Relaxed surfaces of SnS6 (P-1)

Miller indices refer to the conventional cell with roughly a = 6.3 Å, b = 6.3 Å, c = 16.1 Å, alpha = 80.4°, beta = 90.6°, gamma = 120.0°. A slab's termination, or an adsorbate's site, needn't be the most stable one. Unless it was free, the lattice is the bulk crystal's, which may come from another functional.

A (001) slab (18 S and 3 Sn atoms), relaxed in r2SCAN+rVV10 with the first 6 atoms held:
21
Lattice="6.3019 0 0 -3.1514 5.4829 0 0 0 27.0529" pbc="T T F"
S -0.13 0.738 11.777
S 1.923 0.84 11.878
S 2.541 4.224 11.977
S 2.451 0.561 13.852
S 1.914 4.037 13.934
S -0.139 4.053 13.918
S 0.024 0 7.093
S 4.274 0.003 7.103
S 3.757 3.502 7.196
S 0.513 5.33 9.07
S 4.266 3.245 9.177
S 0.017 3.341 9.299
S 4.106 0.435 16.982
S 0.955 2.249 16.981
S -2.205 4.083 16.979
Sn -0.1 4.081 18.44
Sn -0.096 0.426 18.455
Sn 3.052 2.255 18.456
S 2.005 0.422 19.919
S -1.146 2.258 19.919
S 1.997 4.083 19.918
